Relaxed surfaces of InGaO3 (P63/mmc)

Miller indices refer to the conventional cell with roughly a = 3.3 Å, c = 12.0 Å. A slab's termination, or an adsorbate's site, needn't be the most stable one. Unless it was free, the lattice is the bulk crystal's, which may come from another functional.

A (10-10) slab (6 Ga, 6 In and 18 O atoms), relaxed in r2SCAN+rVV10 with the first 10 atoms held:
30
Lattice="3.313 0 0 0 12.0133 0 0 0 21.9909" pbc="T T F"
O 1.656 7.058 10.039
Ga 1.656 9.01 10.039
O 1.656 10.962 10.039
In 0 0 10.995
O 0 3.003 10.995
In 0 6.007 10.995
O 0 9.01 10.995
O 1.656 1.051 11.952
Ga 1.656 3.003 11.952
O 1.656 4.956 11.952
O 0 7.166 7.045
O 0 10.854 7.045
Ga 0 9.01 7.314
In 1.656 6.148 8.084
In 1.656 11.872 8.084
O 1.656 3.003 8.229
O 1.656 9.01 8.182
O 0 0.918 8.955
Ga 0 3.003 8.997
O 0 5.088 8.955
O 0 6.925 13.036
Ga 0 9.01 12.994
O 0 11.095 13.036
O 1.656 3.003 13.809
O 1.656 9.01 13.762
In 1.656 0.141 13.907
In 1.656 5.865 13.907
Ga 0 3.003 14.677
O 0 1.159 14.946
O 0 4.847 14.946

A (10-10) slab (6 Ga, 6 In and 18 O atoms), relaxed in r2SCAN+rVV10 with the first 17 atoms held:
30
Lattice="3.313 0 0 0 12.0133 0 0 0 21.9909" pbc="T T F"
O 0 7.166 5.795
O 0 10.854 5.795
Ga 0 9.01 6.064
In 1.656 6.148 6.834
In 1.656 11.872 6.834
O 1.656 9.01 6.932
O 1.656 3.003 6.979
O 0 0.918 7.705
Ga 0 3.003 7.747
O 0 5.088 7.705
O 1.656 7.058 8.789
Ga 1.656 9.01 8.789
O 1.656 10.962 8.789
In 0 0 9.745
O 0 3.003 9.745
In 0 6.007 9.745
O 0 9.01 9.745
O 1.656 1.062 10.629
Ga 1.656 3.003 10.552
O 1.656 4.944 10.629
Ga 0 9.01 11.732
O 0 6.911 11.771
O 0 11.109 11.771
O 1.656 3.003 12.442
O 1.656 9.01 12.491
In 1.656 0.174 12.617
In 1.656 5.833 12.617
Ga 0 3.003 13.319
O 0 1.177 13.648
O 0 4.83 13.648

A (10-10) slab with H added as an adsorbate (12 Ga, 1 H, 12 In and 36 O atoms), relaxed in r2SCAN+rVV10 with the first 34 atoms held:
61
Lattice="6.6259 0 0 0 12.0133 0 0 0 21.9909" pbc="T T F"
O 0 7.166 5.795
O 3.313 7.166 5.795
O 0 10.854 5.795
O 3.313 10.854 5.795
Ga 0 9.01 6.064
Ga 3.313 9.01 6.064
In 1.656 6.148 6.834
In 4.969 6.148 6.834
In 1.656 11.872 6.834
In 4.969 11.872 6.834
O 1.656 9.01 6.932
O 4.969 9.01 6.932
O 1.656 3.003 6.979
O 4.969 3.003 6.979
O 0 0.918 7.705
O 3.313 0.918 7.705
Ga 0 3.003 7.747
Ga 3.313 3.003 7.747
O 0 5.088 7.705
O 3.313 5.088 7.705
O 1.656 7.058 8.789
O 4.969 7.058 8.789
Ga 1.656 9.01 8.789
Ga 4.969 9.01 8.789
O 1.656 10.962 8.789
O 4.969 10.962 8.789
In 0 0 9.745
In 3.313 0 9.745
O 0 3.003 9.745
O 3.313 3.003 9.745
In 0 6.007 9.745
In 3.313 6.007 9.745
O 0 9.01 9.745
O 3.313 9.01 9.745
O 1.656 1.071 10.607
Ga 1.656 3.019 10.559
Ga 4.969 2.995 10.565
O 4.969 4.966 10.645
O 4.969 1.026 10.692
O 1.656 4.957 10.672
Ga 3.389 9 11.681
Ga 6.549 9 11.681
O 0.006 6.986 11.768
O 3.307 6.986 11.768
O 0.08 11.043 11.8
O 3.233 11.042 11.8
O 4.969 3.062 12.447
O 1.656 2.94 12.465
In 1.656 0.349 12.615
In 1.656 5.841 12.643
In 4.969 5.827 12.629
O 1.656 8.91 12.611
O 4.969 9.096 12.578
In 4.969 0.063 12.651
H 1.656 9.65 13.23
Ga 3.331 3.013 13.355
Ga 6.608 3.012 13.355
O 3.355 1.17 13.661
O 6.584 1.17 13.661
O 0.01 4.857 13.651
O 3.303 4.857 13.651

A (10-10) slab (12 Ga, 12 In and 36 O atoms), relaxed in r2SCAN+rVV10 with the first 34 atoms held:
60
Lattice="6.6259 0 0 0 12.0133 0 0 0 21.9909" pbc="T T F"
O 0 7.166 5.795
O 3.313 7.166 5.795
O 0 10.854 5.795
O 3.313 10.854 5.795
Ga 0 9.01 6.064
Ga 3.313 9.01 6.064
In 1.656 6.148 6.834
In 4.969 6.148 6.834
In 1.656 11.872 6.834
In 4.969 11.872 6.834
O 1.656 9.01 6.932
O 4.969 9.01 6.932
O 1.656 3.003 6.979
O 4.969 3.003 6.979
O 0 0.918 7.705
O 3.313 0.918 7.705
Ga 0 3.003 7.747
Ga 3.313 3.003 7.747
O 0 5.088 7.705
O 3.313 5.088 7.705
O 1.656 7.058 8.789
O 4.969 7.058 8.789
Ga 1.656 9.01 8.789
Ga 4.969 9.01 8.789
O 1.656 10.962 8.789
O 4.969 10.962 8.789
In 0 0 9.745
In 3.313 0 9.745
O 0 3.003 9.745
O 3.313 3.003 9.745
In 0 6.007 9.745
In 3.313 6.007 9.745
O 0 9.01 9.745
O 3.313 9.01 9.745
O 1.656 1.084 10.562
Ga 1.656 3.032 10.553
Ga 4.969 2.975 10.553
O 4.969 4.923 10.561
O 4.969 1.031 10.694
O 1.656 4.976 10.694
Ga 0 9.01 11.732
Ga 3.313 9.01 11.732
O 3.43 6.934 11.757
O 6.509 6.934 11.757
O 0.117 11.085 11.757
O 3.196 11.085 11.757
O 1.656 2.868 12.439
O 4.969 3.138 12.439
O 1.656 8.728 12.495
O 4.969 9.29 12.496
In 1.656 0.329 12.593
In 4.969 5.677 12.593
In 1.656 6.063 12.622
In 4.969 11.958 12.622
Ga 0 3.003 13.313
Ga 3.313 3.003 13.313
O 3.379 1.168 13.62
O 6.56 1.168 13.62
O 0.066 4.839 13.62
O 3.247 4.839 13.62

A (10-10) slab (12 Ga, 12 In and 36 O atoms), relaxed in HSE06+D4 with the first 34 atoms held:
60
Lattice="6.6259 0 0 0 12.0133 0 0 0 21.9909" pbc="T T F"
O 0 7.166 5.795
O 3.313 7.166 5.795
O 0 10.854 5.795
O 3.313 10.854 5.795
Ga 0 9.01 6.064
Ga 3.313 9.01 6.064
In 1.656 6.148 6.834
In 4.969 6.148 6.834
In 1.656 11.872 6.834
In 4.969 11.872 6.834
O 1.656 9.01 6.932
O 4.969 9.01 6.932
O 1.656 3.003 6.979
O 4.969 3.003 6.979
O 0 0.918 7.705
O 3.313 0.918 7.705
Ga 0 3.003 7.747
Ga 3.313 3.003 7.747
O 0 5.088 7.705
O 3.313 5.088 7.705
O 1.656 7.058 8.789
O 4.969 7.058 8.789
Ga 1.656 9.01 8.789
Ga 4.969 9.01 8.789
O 1.656 10.962 8.789
O 4.969 10.962 8.789
In 0 0 9.745
In 3.313 0 9.745
O 0 3.003 9.745
O 3.313 3.003 9.745
In 0 6.007 9.745
In 3.313 6.007 9.745
O 0 9.01 9.745
O 3.313 9.01 9.745
Ga 1.656 3.009 10.535
Ga 4.969 2.998 10.535
O 1.656 1.065 10.595
O 4.969 1.056 10.626
O 4.969 4.941 10.595
O 1.656 4.951 10.626
Ga 0 9.01 11.716
Ga 3.313 9.01 11.716
O 3.339 6.894 11.764
O 6.6 6.894 11.764
O 0.025 11.126 11.765
O 3.288 11.126 11.765
O 1.656 2.967 12.418
O 4.969 3.039 12.418
O 1.656 8.945 12.452
O 4.969 9.073 12.453
In 4.969 0.14 12.594
In 1.656 0.226 12.587
In 4.969 5.781 12.587
In 1.656 5.868 12.594
Ga 0 3.003 13.286
Ga 3.313 3.003 13.286
O 3.329 1.183 13.616
O 6.61 1.183 13.616
O 0.016 4.824 13.616
O 3.297 4.824 13.616

A (10-10) slab with H added as an adsorbate (12 Ga, 1 H, 12 In and 36 O atoms), relaxed in HSE06+D4 with the first 34 atoms held:
61
Lattice="6.6259 0 0 0 12.0133 0 0 0 21.9909" pbc="T T F"
O 0 7.166 5.795
O 3.313 7.166 5.795
O 0 10.854 5.795
O 3.313 10.854 5.795
Ga 0 9.01 6.064
Ga 3.313 9.01 6.064
In 1.656 6.148 6.834
In 4.969 6.148 6.834
In 1.656 11.872 6.834
In 4.969 11.872 6.834
O 1.656 9.01 6.932
O 4.969 9.01 6.932
O 1.656 3.003 6.979
O 4.969 3.003 6.979
O 0 0.918 7.705
O 3.313 0.918 7.705
Ga 0 3.003 7.747
Ga 3.313 3.003 7.747
O 0 5.088 7.705
O 3.313 5.088 7.705
O 1.656 7.058 8.789
O 4.969 7.058 8.789
Ga 1.656 9.01 8.789
Ga 4.969 9.01 8.789
O 1.656 10.962 8.789
O 4.969 10.962 8.789
In 0 0 9.745
In 3.313 0 9.745
O 0 3.003 9.745
O 3.313 3.003 9.745
In 0 6.007 9.745
In 3.313 6.007 9.745
O 0 9.01 9.745
O 3.313 9.01 9.745
Ga 1.656 3.016 10.549
O 1.656 1.063 10.6
Ga 4.969 2.999 10.555
O 1.656 4.96 10.64
O 4.969 4.973 10.631
O 4.969 1.026 10.661
O 0.016 6.979 11.744
O 3.297 6.979 11.744
Ga 3.392 8.999 11.67
Ga 6.547 8.999 11.67
O 0.061 11.045 11.784
O 3.252 11.045 11.784
O 1.656 2.97 12.442
O 4.969 3.049 12.427
In 4.969 0.108 12.628
In 1.656 0.332 12.597
In 1.656 5.821 12.611
In 4.969 5.845 12.603
O 1.656 8.922 12.579
O 4.969 9.045 12.555
H 1.656 9.625 13.232
Ga 3.329 3.021 13.335
Ga 6.61 3.021 13.335
O 3.343 1.176 13.626
O 6.596 1.176 13.626
O 0.002 4.87 13.611
O 3.311 4.87 13.611
